Relaxed point defects in CsCdSbSe3 (P21/c)

Each is one defect in a periodic cell, named by the atoms that it adds and removes. Nearby atoms may have rearranged, and its site needn't be the most stable one. Unless it was free, the lattice is the bulk crystal's, which may come from another functional.

One Se vacancy (Cd8Cs8Sb8Se23, charge +2), loosely relaxed in r2SCAN+rVV10:
47
Lattice="-5.7235 0 -8.5548 0 -11.2776 0 -10.6124 0 8.5036" pbc="T T T"
Se -7.214 -2.586 -6.634
Sb -6.664 -0.015 -6.525
Sb -5.912 -5.637 -6.283
Se -5.374 -8.232 -6.165
Se -8.707 -10.742 -4.902
Se -8.983 -6.205 -4.733
Cd -7.518 -8.381 -4.543
Cd -6.295 -2.854 -4.091
Se -4.947 -5.103 -3.9
Cs -11.387 -8.677 -3.344
Se -5.088 -0.612 -3.344
Cs -3.351 -8.56 -3.138
Se -8.494 -3.044 -2.481
Sb -7.997 -5.656 -2.388
Sb -7.34 -11.234 -2.249
Se -6.734 -8.691 -1.934
Cs -11.866 -3.035 -1.065
Se -10.085 -6.224 -0.874
Cs -3.662 -2.952 -0.946
Se -1.996 -6.24 -0.618
Se -10.25 -10.756 -0.378
Se -2.017 -10.709 -0.256
Cd -8.891 -8.485 -0.322
Cd -0.603 -8.469 -0.149
Cd -7.55 -2.893 -0.004
Cd -15.754 -2.791 0.135
Se -14.343 -0.555 0.276
Se -6.49 -0.486 0.529
Se -6.201 -5.062 0.627
Se -14.486 -5.043 0.67
Cs -4.521 -8.363 1.031
Cs -12.568 -8.143 1.067
Sb -8.832 -0.082 1.697
Se -9.601 -2.612 1.821
Sb -8.328 -5.629 1.98
Se -7.894 -8.262 2.227
Cs -13.036 -2.878 3.169
Cs -4.931 -2.79 3.224
Se -11.526 -6.266 4
Cd -9.362 -7.677 4.338
Cd -8.815 -2.95 4.429
Se -7.511 -5.274 4.491
Se -7.484 -0.705 4.992
Se -10.97 -2.968 6.126
Sb -10.615 -5.566 6.383
Sb -9.505 -11.27 6.475
Se -8.998 -8.693 6.747

One Se vacancy (Cd8Cs8Sb8Se23, charge -2), relaxed in r2SCAN+rVV10:
47
Lattice="-5.7235 0 -8.5548 0 -11.2776 0 -10.6124 0 8.5036" pbc="T T T"
Se -7.25 -2.367 -6.731
Sb -6.674 -11.02 -6.428
Sb -5.94 -5.641 -6.437
Se -5.365 -8.174 -6.131
Se -8.744 -10.608 -4.845
Se -8.932 -6.197 -4.603
Cd -7.401 -8.367 -4.371
Cd -6.349 -2.734 -4.207
Se -4.99 -5.005 -4.066
Cs -3.251 -8.725 -3.383
Cs -11.374 -8.721 -3.317
Se -4.915 -0.75 -3.189
Se -8.431 -2.987 -2.372
Sb -7.97 -5.588 -2.256
Sb -7.11 -11.275 -1.934
Se -6.544 -8.672 -1.805
Cs -11.877 -2.596 -1.138
Cs -3.669 -3.421 -1.011
Se -10.054 -6.187 -0.793
Se -1.811 -6.732 -0.708
Se -10.074 -10.708 -0.476
Cd -1.075 -9.375 -0.238
Cd -8.792 -8.468 -0.227
Cd -15.785 -2.657 0.039
Cd -7.549 -2.795 0.207
Se -14.519 -0.355 0.256
Se -6.172 -0.556 0.499
Se -14.478 -4.939 0.609
Se -6.298 -5.054 0.803
Cs -12.687 -8.361 0.866
Cs -4.47 -8.358 1.173
Se -9.698 -2.591 1.847
Sb -8.961 -0.049 2.137
Se -7.843 -8.211 2.306
Sb -8.401 -5.609 2.301
Cs -4.809 -2.776 3.248
Cs -13.1 -2.582 3.151
Se -11.254 -10.673 3.43
Cd -9.982 -8.439 3.94
Se -11.416 -6.222 3.903
Se -7.389 -0.654 4.442
Cd -8.872 -2.778 4.539
Se -7.461 -5.082 4.669
Se -11.019 -3.049 6.122
Sb -10.403 -5.847 6.326
Se -8.926 -8.483 6.397
Sb -10.036 -10.88 6.52

One Cs vacancy (Cd8Cs7Sb8Se24, charge -1), relaxed in r2SCAN+rVV10:
47
Lattice="-5.7235 0 -8.5548 0 -11.2776 0 -10.6124 0 8.5036" pbc="T T T"
Se -7.28 -2.58 -6.691
Sb -6.809 -11.26 -6.568
Sb -5.939 -5.637 -6.346
Se -5.473 -8.231 -6.223
Se -8.87 -10.665 -5.032
Se -9.028 -6.233 -4.571
Cd -7.552 -8.428 -4.481
Cd -6.353 -2.825 -4.135
Se -4.96 -5.065 -3.986
Se -5.044 -0.601 -3.564
Cs -3.252 -8.584 -3.468
Cs -11.516 -8.559 -3.04
Se -8.453 -3.028 -2.398
Sb -7.981 -5.638 -2.254
Sb -7.117 -11.274 -2.029
Se -6.631 -8.678 -1.904
Cs -3.673 -3.013 -1.089
Cs -11.848 -2.997 -1.01
Se -1.939 -6.268 -0.846
Se -9.991 -6.204 -0.688
Se -10.056 -10.768 -0.4
Se -2.065 -10.721 -0.383
Cd -0.636 -8.497 -0.218
Cd -8.764 -8.479 -0.147
Cd -15.744 -2.802 0.109
Cd -7.512 -2.805 0.152
Se -14.396 -0.557 0.307
Se -6.086 -0.582 0.305
Se -14.489 -5.054 0.684
Se -6.23 -5.044 0.755
Cs -4.485 -8.295 1.019
Se -9.628 -2.619 1.858
Sb -9.156 -0.017 1.989
Sb -8.314 -5.651 2.259
Se -7.819 -8.253 2.405
Cs -13.065 -2.687 3.158
Cs -4.887 -2.657 3.255
Se -11.245 -10.722 3.43
Se -11.338 -6.168 3.823
Cd -10.032 -8.452 3.996
Cd -8.778 -2.84 4.442
Se -7.355 -5.062 4.626
Se -7.484 -0.615 5.052
Se -10.928 -3.06 6.093
Sb -10.443 -5.664 6.215
Sb -9.608 -0.007 6.478
Se -9.155 -8.694 6.601

One Cd vacancy (Cd7Cs8Sb8Se24, charge -2), relaxed in r2SCAN+rVV10:
47
Lattice="-5.7235 0 -8.5548 0 -11.2776 0 -10.6124 0 8.5036" pbc="T T T"
Sb -6.76 -11.161 -6.761
Se -7.22 -2.552 -6.67
Sb -5.948 -5.749 -6.356
Se -5.414 -8.28 -6.105
Se -8.813 -10.643 -5.118
Se -8.978 -6.249 -4.629
Cd -7.47 -8.457 -4.443
Cd -6.313 -2.794 -4.167
Se -5.018 -5.063 -3.914
Se -5.003 -0.582 -3.485
Cs -11.455 -8.675 -3.285
Cs -3.199 -8.517 -3.137
Se -8.473 -3.033 -2.433
Sb -7.973 -5.636 -2.312
Sb -7.088 -0.004 -2.043
Se -6.629 -8.686 -1.851
Cs -11.874 -2.976 -1.078
Cs -3.653 -2.923 -1.013
Se -10.067 -6.244 -0.798
Se -1.955 -6.121 -0.657
Se -1.993 -10.864 -0.525
Se -10.197 -10.713 -0.371
Cd -8.788 -8.483 -0.203
Cd -15.762 -2.807 0.12
Cd -7.594 -2.811 0.137
Se -14.331 -0.574 0.289
Se -6.202 -0.571 0.356
Se -14.448 -5.035 0.736
Se -6.273 -5.039 0.703
Cs -4.286 -8.312 0.947
Cs -12.763 -8.303 0.967
Se -9.706 -2.608 1.853
Sb -9.226 -0.008 2.014
Sb -8.316 -5.65 2.245
Se -7.812 -8.249 2.327
Cs -13.071 -2.739 3.249
Cs -4.873 -2.622 3.192
Se -11.316 -10.657 3.447
Se -11.375 -6.236 3.917
Cd -9.926 -8.449 4.078
Cd -8.8 -2.876 4.465
Se -7.304 -5.072 4.565
Se -7.55 -0.623 4.965
Se -10.89 -3.074 6.121
Sb -10.531 -5.747 6.398
Sb -9.685 -11.185 6.541
Se -9.115 -8.656 6.598

One Sb vacancy (Cd8Cs8Sb7Se24, charge -3), relaxed in r2SCAN+rVV10:
47
Lattice="-5.7235 0 -8.5548 0 -11.2776 0 -10.6124 0 8.5036" pbc="T T T"
Se -7.269 -2.594 -6.691
Sb -6.629 -0.013 -6.513
Sb -5.871 -5.64 -6.307
Se -5.398 -8.247 -6.172
Se -8.823 -10.642 -5.086
Se -8.909 -6.17 -4.593
Cd -7.541 -8.429 -4.46
Cd -6.35 -2.817 -4.102
Se -4.915 -5.059 -3.944
Se -5.055 -0.597 -3.707
Cs -11.459 -8.502 -3.312
Cs -3.278 -8.597 -3.22
Se -8.46 -3.036 -2.39
Sb -7.97 -5.642 -2.162
Sb -7.356 -11.24 -2.017
Se -6.666 -8.666 -1.915
Cs -3.716 -2.882 -1.101
Cs -11.838 -2.826 -1.004
Se -9.951 -10.759 -0.895
Se -1.835 -6.212 -0.786
Se -10.042 -6.271 -0.7
Se -2 -10.687 -0.338
Cd -0.592 -8.473 -0.192
Cd -8.781 -8.634 -0.06
Cd -15.712 -2.828 0.121
Se -6.117 -0.497 0.249
Cd -7.68 -2.592 0.268
Se -14.431 -0.599 0.476
Se -14.405 -5.08 0.715
Se -6.352 -4.928 0.722
Cs -12.513 -8.877 1.024
Cs -4.509 -8.254 0.999
Se -9.733 -2.893 1.844
Sb -8.51 -5.558 2.186
Se -7.788 -8.312 2.361
Cs -13.01 -2.619 3.197
Cs -4.967 -2.573 3.241
Se -11.315 -6.286 3.839
Cd -9.876 -8.609 3.949
Se -11.307 -10.743 4.007
Cd -8.824 -2.643 4.277
Se -7.478 -4.979 4.577
Se -7.524 -0.531 5.084
Se -10.876 -3.061 6.119
Sb -10.327 -5.666 6.167
Sb -9.762 -11.241 6.35
Se -9.074 -8.683 6.662

One interstitial Se atom (Cd8Cs8Sb8Se25, charge -2), loosely relaxed in r2SCAN+rVV10:
49
Lattice="-5.7235 0 -8.5548 0 -11.2776 0 -10.6124 0 8.5036" pbc="T T T"
Sb -6.904 -11.194 -6.554
Se -7.407 -2.511 -6.647
Sb -6.16 -5.603 -6.354
Se -5.542 -8.195 -6.156
Se -8.938 -10.655 -5.002
Se -8.818 -6.141 -4.523
Cd -7.616 -8.436 -4.387
Cd -6.19 -2.723 -4.222
Se -4.815 -4.954 -4.104
Se -4.913 -0.495 -3.567
Cs -3.278 -8.34 -3.268
Cs -11.575 -8.229 -3.298
Se -8.194 -3.003 -2.414
Sb -7.346 -5.537 -2.163
Sb -6.979 -0.028 -2.011
Se -6.527 -8.684 -1.902
Cs -11.768 -2.996 -1.054
Cs -3.625 -2.98 -1.123
Se -9.616 -6.092 -0.966
Se -1.829 -6.144 -0.642
Se -10.108 -10.736 -0.443
Se -2.109 -10.657 -0.375
Cd -8.742 -8.498 -0.37
Cd -0.682 -8.428 -0.199
Cd -15.948 -2.765 0.15
Cd -7.398 -2.794 0.236
Se -14.385 -0.666 0.313
Se -6.052 -0.495 0.382
Se -6.164 -5.031 0.457
Se -14.683 -4.949 0.747
Cs -12.886 -8.954 1.041
Cs -4.543 -8.123 1.11
Se -11.815 -5.836 1.148
Sb -9.38 -5.687 1.827
Se -9.548 -2.5 1.832
Sb -9.113 -11.149 1.97
Se -8.175 -8.142 2.261
Cs -12.89 -2.827 3.071
Cs -4.946 -3.022 3.329
Se -11.211 -10.781 3.547
Cd -10.073 -8.471 4.156
Se -11.26 -6.148 4.17
Cd -8.694 -2.815 4.378
Se -7.582 -5.072 4.884
Se -7.457 -0.514 5.01
Se -10.851 -3.047 6.099
Sb -10.011 -5.576 6.403
Sb -9.567 -0.05 6.485
Se -9.123 -8.706 6.692

One interstitial Cs atom (Cd8Cs9Sb8Se24, charge +1), relaxed in r2SCAN+rVV10:
49
Lattice="-5.7235 0 -8.5548 0 -11.2776 0 -10.6124 0 8.5036" pbc="T T T"
Se -7.295 -2.577 -6.693
Sb -6.814 -11.263 -6.557
Sb -6.13 -5.639 -6.296
Se -5.51 -8.215 -6.158
Se -8.883 -10.714 -5.054
Se -8.89 -6.214 -4.689
Cd -7.576 -8.512 -4.428
Cd -6.3 -2.784 -4.166
Se -4.886 -5.011 -4.069
Se -5.088 -0.545 -3.494
Cs -11.409 -8.641 -3.271
Cs -3.343 -8.665 -3.195
Sb -7.809 -5.649 -2.391
Se -8.358 -3.061 -2.428
Sb -7.15 -0.001 -1.982
Se -6.624 -8.694 -1.887
Cs -11.646 -2.432 -1.325
Cs -3.698 -2.997 -1.06
Se -9.939 -6.291 -1.043
Se -1.982 -6.248 -0.69
Se -2.006 -10.737 -0.389
Se -10.099 -10.632 -0.343
Cd -0.636 -8.481 -0.175
Cd -8.695 -8.411 -0.171
Cd -15.849 -2.757 0.064
Cd -7.48 -2.824 0.132
Se -14.335 -0.615 0.245
Se -6.136 -0.555 0.362
Se -14.8 -5.118 0.511
Se -6.183 -5.056 0.744
Cs -12.799 -8.663 1.035
Cs -4.453 -8.354 1.003
Cs -11.671 -4.947 1.311
Se -9.556 -2.473 1.859
Sb -9.064 -11.184 2.013
Sb -8.149 -5.628 2.316
Se -7.797 -8.221 2.398
Cs -4.869 -2.702 3.22
Cs -13.231 -2.243 3.283
Se -11.165 -10.673 3.51
Cd -9.902 -8.434 4.11
Se -11.568 -6.451 4.123
Cd -8.798 -2.841 4.46
Se -7.335 -5.036 4.691
Se -7.578 -0.514 4.892
Se -10.98 -3.05 6.04
Sb -10.499 -5.654 6.373
Sb -9.632 -11.247 6.459
Se -9.078 -8.675 6.68

One interstitial Cd atom (Cd9Cs8Sb8Se24, charge +2), relaxed in r2SCAN+rVV10:
49
Lattice="-5.7235 0 -8.5548 0 -11.2776 0 -10.6124 0 8.5036" pbc="T T T"
Se -7.214 -2.546 -6.618
Sb -6.785 -11.227 -6.469
Sb -5.963 -5.624 -6.27
Se -5.403 -8.209 -6.168
Se -8.839 -10.668 -4.975
Se -8.933 -6.18 -4.707
Cd -7.535 -8.404 -4.468
Cd -6.309 -2.824 -4.068
Se -5.02 -5.116 -3.874
Se -5.013 -0.612 -3.383
Cs -11.437 -8.518 -3.348
Cs -3.288 -8.559 -3.2
Se -8.494 -3.018 -2.452
Sb -7.97 -5.615 -2.344
Sb -7.155 -11.262 -2.09
Se -6.667 -8.681 -1.892
Cs -11.919 -3.168 -1.21
Se -10.081 -6.208 -0.86
Cs -3.665 -2.998 -0.926
Se -1.858 -6.215 -0.712
Se -10.037 -10.75 -0.435
Se -1.947 -10.736 -0.32
Cd -0.584 -8.476 -0.168
Cd -8.774 -8.374 -0.233
Cd -7.614 -2.878 0.074
Cd -15.795 -2.786 0.166
Se -14.439 -0.446 0.32
Se -6.353 -0.546 0.451
Se -6.312 -5.077 0.685
Se -14.479 -4.939 0.754
Cs -4.473 -8.315 1
Cs -12.678 -7.786 0.975
Cd -12.04 -0.025 1.117
Se -9.724 -2.508 1.804
Sb -8.788 -0.027 1.972
Sb -8.391 -5.63 2.168
Se -7.911 -8.255 2.324
Cs -4.876 -2.759 3.18
Cs -13.098 -2.895 3.388
Se -11.237 -10.737 3.547
Se -11.424 -6.151 3.946
Cd -10.029 -8.366 3.999
Cd -8.848 -2.877 4.373
Se -7.409 -5.074 4.515
Se -7.509 -0.587 4.862
Se -10.882 -2.998 6.162
Sb -10.412 -5.614 6.305
Sb -9.559 -11.215 6.354
Se -9.089 -8.653 6.562

One interstitial Sb atom (Cd8Cs8Sb9Se24, charge +3), loosely relaxed in r2SCAN+rVV10:
49
Lattice="-5.7235 0 -8.5548 0 -11.2776 0 -10.6124 0 8.5036" pbc="T T T"
Se -7.317 -2.59 -6.739
Sb -6.842 -11.256 -6.617
Sb -6.238 -5.691 -6.436
Se -5.579 -8.217 -6.219
Se -8.92 -10.712 -5.12
Se -8.989 -6.195 -4.702
Cd -7.654 -8.518 -4.494
Cd -6.394 -2.66 -4.234
Se -5.263 -5.105 -3.954
Se -5.094 -0.514 -3.557
Cs -3.354 -8.665 -3.295
Cs -11.383 -8.718 -3.203
Sb -7.67 -5.551 -2.597
Se -8.432 -3.038 -2.456
Sb -7.182 -11.253 -2.045
Se -6.719 -8.64 -1.943
Cs -3.672 -2.861 -1.1
Cs -11.792 -2.688 -1.08
Se -1.883 -6.226 -0.788
Se -10.297 -6.349 -0.605
Se -2.033 -10.757 -0.462
Se -10.104 -10.7 -0.334
Cd -0.645 -8.548 -0.258
Cd -8.737 -8.45 -0.196
Cd -7.547 -2.759 0.085
Cd -15.771 -2.701 0.168
Se -14.349 -0.532 0.321
Se -6.167 -0.53 0.298
Se -14.652 -5.103 0.604
Se -6.247 -5.035 0.671
Cs -4.478 -8.428 0.906
Cs -12.821 -8.645 1.032
Sb -10.75 -5.175 1.65
Se -9.559 -2.456 1.891
Sb -9.075 -11.152 2.008
Se -7.818 -8.27 2.397
Sb -7.96 -5.719 2.377
Cs -4.923 -2.589 3.199
Cs -13.146 -2.466 3.239
Se -11.174 -10.715 3.514
Se -11.486 -6.363 3.867
Cd -9.936 -8.492 4.129
Cd -8.759 -2.772 4.464
Se -7.345 -5.051 4.714
Se -7.485 -0.543 5.003
Se -10.868 -3.047 6.126
Sb -9.581 -11.258 6.49
Se -9.073 -8.656 6.642
Sb -10.28 -5.567 6.573

Se in place of one Cd atom (Cd7Cs8Sb8Se25, charge +2), loosely relaxed in r2SCAN+rVV10:
48
Lattice="-5.7235 0 -8.5548 0 -11.2776 0 -10.6124 0 8.5036" pbc="T T T"
Se -7.248 -2.499 -6.687
Sb -5.937 -5.606 -6.263
Sb -6.581 -11.265 -6.184
Se -5.493 -8.195 -5.977
Se -8.809 -10.668 -5.017
Se -9.014 -6.126 -4.564
Cd -7.659 -8.366 -4.359
Cd -6.432 -2.897 -4.088
Se -4.942 -5.07 -3.929
Se -5.184 -0.566 -3.712
Cs -3.25 -8.677 -3.299
Cs -11.435 -8.568 -3.287
Se -8.485 -3.001 -2.356
Sb -8.01 -5.6 -2.218
Sb -7.233 -11.245 -1.997
Se -6.646 -8.678 -1.875
Cs -3.694 -3.084 -1.081
Cs -11.869 -2.965 -1.037
Se -1.717 -6.559 -0.712
Se -10.047 -6.201 -0.67
Se -10.082 -10.767 -0.486
Se -1.87 -10.373 -0.286
Cd -8.775 -8.48 -0.216
Se -0.517 -8.476 -0.148
Cd -15.734 -2.8 0.126
Cd -7.494 -2.766 0.175
Se -6.043 -0.557 0.237
Se -14.39 -0.514 0.284
Se -14.504 -5.087 0.693
Se -6.285 -5.017 0.835
Cs -12.734 -8.367 0.881
Cs -4.551 -8.254 1.087
Se -9.661 -2.616 1.805
Sb -9.202 -0.019 1.926
Sb -8.445 -5.668 2.135
Se -7.888 -8.24 2.326
Cs -13.041 -2.731 3.157
Se -11.319 -10.738 3.34
Cs -4.914 -2.655 3.29
Cd -10.068 -8.503 3.892
Se -11.377 -6.204 3.855
Cd -8.81 -2.781 4.346
Se -7.589 -5.136 4.667
Se -7.498 -0.595 5.002
Sb -10.076 -5.653 6.017
Se -10.888 -3.131 6.113
Se -9.074 -8.723 6.404
Sb -9.583 -0.04 6.44

Se in place of one Sb atom (Cd8Cs8Sb7Se25, charge +1), relaxed in r2SCAN+rVV10:
48
Lattice="-5.7235 0 -8.5548 0 -11.2776 0 -10.6124 0 8.5036" pbc="T T T"
Se -7.22 -2.588 -6.669
Sb -6.769 -11.265 -6.554
Sb -5.918 -5.641 -6.295
Se -5.426 -8.24 -6.172
Se -8.834 -10.678 -5.058
Se -8.952 -6.195 -4.66
Cd -7.554 -8.437 -4.479
Cd -6.346 -2.829 -4.104
Se -4.968 -5.081 -3.922
Se -5.016 -0.611 -3.482
Cs -11.454 -8.555 -3.33
Cs -3.334 -8.523 -3.224
Se -8.478 -3.044 -2.401
Sb -7.996 -5.65 -2.299
Sb -7.084 -0.004 -2.031
Se -6.674 -8.682 -1.9
Cs -11.857 -3.066 -1.09
Cs -3.666 -2.965 -0.997
Se -10.067 -6.293 -0.794
Se -1.883 -6.224 -0.746
Se -1.992 -10.722 -0.372
Se -10.146 -10.814 -0.249
Cd -8.752 -8.5 -0.183
Cd -0.609 -8.478 -0.176
Cd -15.739 -2.794 0.113
Cd -7.488 -2.768 0.101
Se -14.266 -0.592 0.288
Se -6.209 -0.498 0.39
Se -14.473 -5.047 0.685
Se -6.284 -5.03 0.721
Cs -4.473 -8.309 0.998
Cs -12.683 -8.242 0.975
Se -9.634 -2.52 1.859
Se -9.375 -0.093 1.921
Sb -8.349 -5.564 2.214
Se -7.882 -8.159 2.34
Cs -13.082 -2.78 3.201
Cs -4.875 -2.664 3.215
Se -11.165 -10.772 3.368
Se -11.401 -6.267 3.878
Cd -9.941 -8.46 4.053
Cd -8.75 -2.799 4.486
Se -7.388 -5.053 4.572
Se -7.486 -0.547 4.949
Se -10.912 -3.049 6.093
Sb -10.443 -5.655 6.244
Sb -9.53 -0.008 6.517
Se -9.094 -8.686 6.617

Cs in place of one Cd atom (Cd7Cs9Sb8Se24, charge -1), loosely relaxed in r2SCAN+rVV10:
48
Lattice="-5.7235 0 -8.5548 0 -11.2776 0 -10.6124 0 8.5036" pbc="T T T"
Se -7.232 -2.686 -6.664
Sb -6.994 -0.07 -6.738
Sb -5.769 -5.678 -6.066
Se -5.095 -8.148 -5.575
Se -8.864 -10.681 -5.04
Se -8.848 -6.234 -4.673
Cd -7.435 -8.515 -4.428
Cd -6.373 -2.724 -4.108
Se -4.878 -4.863 -3.786
Se -5.11 -0.494 -3.51
Cs -11.175 -8.657 -3.427
Cs -3.071 -8.729 -2.968
Se -8.52 -3.037 -2.427
Sb -7.971 -5.63 -2.294
Sb -7.158 -11.265 -1.979
Se -6.673 -8.682 -1.815
Cs -11.894 -3.084 -1.084
Cs -3.837 -2.823 -1.018
Se -10.082 -6.257 -0.857
Se -2.321 -5.89 -0.919
Se -2.528 -11.046 -0.351
Se -10.26 -10.728 -0.396
Cd -8.836 -8.502 -0.218
Cs -0.373 -8.485 -0.093
Cd -15.739 -2.789 0.099
Cd -7.67 -2.807 0.148
Se -14.274 -0.563 0.201
Se -6.301 -0.572 0.415
Se -6.323 -5.031 0.667
Se -14.421 -4.994 0.805
Cs -12.676 -8.258 0.969
Cs -4.466 -8.197 1.012
Se -9.782 -2.615 1.844
Sb -9.258 -0.014 1.951
Sb -8.347 -5.686 2.196
Se -7.843 -8.274 2.275
Cs -4.836 -2.805 3.157
Cs -13.122 -2.516 3.219
Se -11.294 -10.603 3.447
Se -11.468 -6.231 3.847
Cd -9.931 -8.379 4.034
Cd -8.795 -2.963 4.375
Se -7.365 -5.172 4.544
Se -7.333 -0.806 4.871
Se -10.904 -2.967 6.068
Sb -9.318 -11.24 6.322
Se -8.564 -8.755 6.269
Sb -10.769 -5.597 6.291

Cs in place of one Sb atom (Cd8Cs9Sb7Se24, charge -2), loosely relaxed in r2SCAN+rVV10:
48
Lattice="-5.7235 0 -8.5548 0 -11.2776 0 -10.6124 0 8.5036" pbc="T T T"
Se -7.26 -2.596 -6.705
Sb -6.672 -0.008 -6.526
Sb -5.889 -5.635 -6.314
Se -5.418 -8.244 -6.174
Se -8.827 -10.685 -5.067
Se -8.909 -6.182 -4.663
Cd -7.557 -8.451 -4.478
Cd -6.332 -2.798 -4.134
Se -4.931 -5.05 -3.951
Se -5.104 -0.539 -3.693
Cs -11.508 -8.43 -3.388
Cs -3.354 -8.445 -3.195
Se -8.475 -3.032 -2.46
Sb -7.972 -5.629 -2.263
Sb -7.333 -11.254 -2.087
Se -6.649 -8.688 -1.934
Se -10.037 -10.609 -1.051
Cs -3.674 -2.973 -1.12
Cs -11.83 -2.889 -0.993
Se -10.045 -6.172 -0.761
Se -1.845 -6.208 -0.728
Se -1.983 -10.716 -0.361
Cd -8.807 -8.48 -0.229
Cd -0.604 -8.486 -0.187
Cd -7.625 -2.824 0.148
Cd -15.682 -2.803 0.163
Se -6.107 -0.652 0.17
Se -14.43 -0.534 0.443
Se -14.403 -5.072 0.728
Se -6.309 -5.064 0.708
Cs -12.578 -8.632 1.021
Cs -4.52 -8.339 0.987
Se -9.712 -3.102 1.848
Cs -8.904 -0.001 2.06
Sb -8.462 -5.636 2.196
Se -7.857 -8.293 2.33
Cs -4.93 -2.691 3.213
Cs -12.996 -2.571 3.242
Se -11.33 -6.16 3.885
Se -11.467 -10.584 4.123
Cd -9.972 -8.454 4.071
Cd -8.825 -2.838 4.384
Se -7.42 -5.082 4.586
Se -7.54 -0.66 5.146
Se -10.896 -3.037 6.17
Sb -10.366 -5.636 6.25
Sb -9.748 -11.245 6.43
Se -9.06 -8.687 6.684

Cd in place of one Cs atom (Cd9Cs7Sb8Se24, charge +1), relaxed in r2SCAN+rVV10:
48
Lattice="-5.7235 0 -8.5548 0 -11.2776 0 -10.6124 0 8.5036" pbc="T T T"
Se -7.166 -2.508 -6.636
Sb -6.778 -11.177 -6.5
Sb -5.856 -5.602 -6.278
Se -5.372 -8.191 -6.179
Se -8.82 -10.625 -4.976
Se -8.979 -6.144 -4.668
Cd -7.52 -8.336 -4.51
Cd -6.305 -2.789 -4.07
Se -4.959 -5.043 -3.877
Se -5.014 -0.558 -3.382
Cs -3.305 -8.432 -3.282
Cs -11.528 -8.392 -3.238
Se -8.49 -2.971 -2.445
Sb -8.013 -5.583 -2.31
Sb -7.163 -11.208 -2.106
Se -6.7 -8.626 -1.902
Cs -11.901 -3.083 -1.148
Cs -3.656 -2.95 -0.951
Se -10.069 -6.131 -0.768
Se -1.858 -6.167 -0.743
Se -10.12 -10.703 -0.448
Se -1.98 -10.665 -0.327
Cd -8.826 -8.356 -0.201
Cd -0.586 -8.411 -0.16
Cd -7.584 -2.824 0.081
Cd -15.718 -2.885 0.169
Se -14.469 -0.444 0.251
Se -6.402 -0.462 0.447
Se -6.295 -5.033 0.697
Se -14.369 -5.037 0.767
Cd -12.255 -10.661 1.022
Cs -4.491 -8.257 1.006
Se -9.685 -2.531 1.815
Sb -8.91 -0.016 1.969
Sb -8.379 -5.599 2.182
Se -7.914 -8.227 2.342
Cs -4.838 -2.688 3.181
Cs -13.04 -2.809 3.318
Se -11.333 -10.669 3.457
Cd -10.098 -8.334 3.934
Se -11.399 -6.066 3.883
Cd -8.808 -2.82 4.39
Se -7.382 -5.024 4.525
Se -7.555 -0.491 4.841
Sb -10.412 -5.598 6.247
Se -10.853 -2.971 6.164
Sb -9.618 -11.162 6.352
Se -9.159 -8.611 6.53

Cd in place of one Sb atom (Cd9Cs8Sb7Se24, charge -1), relaxed in r2SCAN+rVV10:
48
Lattice="-5.7235 0 -8.5548 0 -11.2776 0 -10.6124 0 8.5036" pbc="T T T"
Se -7.214 -2.583 -6.671
Sb -6.746 -11.255 -6.538
Sb -5.886 -5.64 -6.298
Se -5.409 -8.241 -6.167
Se -8.813 -10.661 -5.04
Se -8.878 -6.183 -4.606
Cd -7.513 -8.439 -4.42
Cd -6.31 -2.824 -4.099
Se -4.913 -5.073 -3.936
Se -5.002 -0.6 -3.531
Cs -11.453 -8.477 -3.332
Cs -3.286 -8.528 -3.217
Se -8.411 -3.03 -2.38
Sb -7.926 -5.629 -2.215
Sb -7.073 -0.015 -1.989
Se -6.601 -8.688 -1.875
Cs -11.817 -3.016 -1.106
Cs -3.642 -2.987 -1.036
Se -10.197 -10.643 -0.774
Se -1.822 -6.222 -0.756
Se -9.99 -6.239 -0.74
Se -1.994 -10.708 -0.347
Cd -8.761 -8.566 -0.173
Cd -0.571 -8.486 -0.196
Cd -15.691 -2.786 0.137
Cd -7.593 -2.717 0.245
Se -14.263 -0.57 0.342
Se -6.105 -0.541 0.367
Se -14.417 -5.038 0.72
Se -6.273 -5.001 0.751
Cs -12.622 -8.287 0.982
Cs -4.463 -8.264 1.031
Cd -10.24 -0.178 1.638
Se -9.733 -2.767 1.821
Sb -8.361 -5.689 2.218
Se -7.851 -8.324 2.349
Cs -13.032 -2.722 3.255
Cs -4.867 -2.648 3.26
Se -11.481 -10.635 3.711
Se -11.316 -6.226 3.881
Cd -9.958 -8.544 4.017
Cd -8.795 -2.756 4.306
Se -7.397 -5.033 4.576
Se -7.464 -0.582 4.978
Se -10.855 -3.041 6.128
Sb -10.35 -5.641 6.223
Sb -9.498 -0.024 6.491
Se -9.061 -8.694 6.623

Sb in place of one Se atom (Cd8Cs8Sb9Se23, charge -1), relaxed in r2SCAN+rVV10:
48
Lattice="-5.7235 0 -8.5548 0 -11.2776 0 -10.6124 0 8.5036" pbc="T T T"
Se -7.293 -2.615 -6.7
Sb -6.863 -11.236 -6.568
Sb -5.855 -5.706 -6.287
Sb -5.227 -8.461 -6.107
Se -8.93 -10.683 -5.038
Se -9.02 -6.23 -4.619
Cd -7.503 -8.451 -4.507
Cd -6.374 -2.81 -4.168
Se -4.956 -5.007 -3.905
Se -5.07 -0.582 -3.545
Cs -11.441 -8.618 -3.267
Cs -3.18 -8.625 -3.115
Se -8.489 -3.029 -2.417
Sb -7.975 -5.633 -2.327
Sb -7.126 -11.27 -2.046
Se -6.652 -8.678 -1.873
Cs -11.872 -2.98 -1.052
Cs -3.687 -2.989 -1.063
Se -10.029 -6.223 -0.775
Se -1.89 -6.229 -0.774
Se -10.163 -10.719 -0.401
Se -2.06 -10.737 -0.414
Cd -8.748 -8.477 -0.206
Cd -0.582 -8.496 -0.11
Cd -15.781 -2.771 0.148
Cd -7.569 -2.806 0.131
Se -6.162 -0.578 0.325
Se -14.355 -0.538 0.306
Se -14.437 -4.978 0.673
Se -6.274 -5.042 0.73
Cs -12.542 -8.194 0.895
Cs -4.458 -8.288 1.016
Se -9.691 -2.596 1.845
Sb -9.213 -11.273 1.97
Sb -8.34 -5.641 2.235
Se -7.854 -8.244 2.36
Cs -13.092 -2.679 3.197
Cs -4.891 -2.692 3.218
Se -11.301 -10.661 3.422
Se -11.388 -6.201 3.877
Cd -9.99 -8.441 4.048
Cd -8.8 -2.843 4.417
Se -7.367 -5.063 4.59
Se -7.501 -0.616 5.008
Se -10.923 -3.03 6.103
Sb -10.44 -5.635 6.263
Sb -9.583 -11.272 6.5
Se -9.1 -8.679 6.581
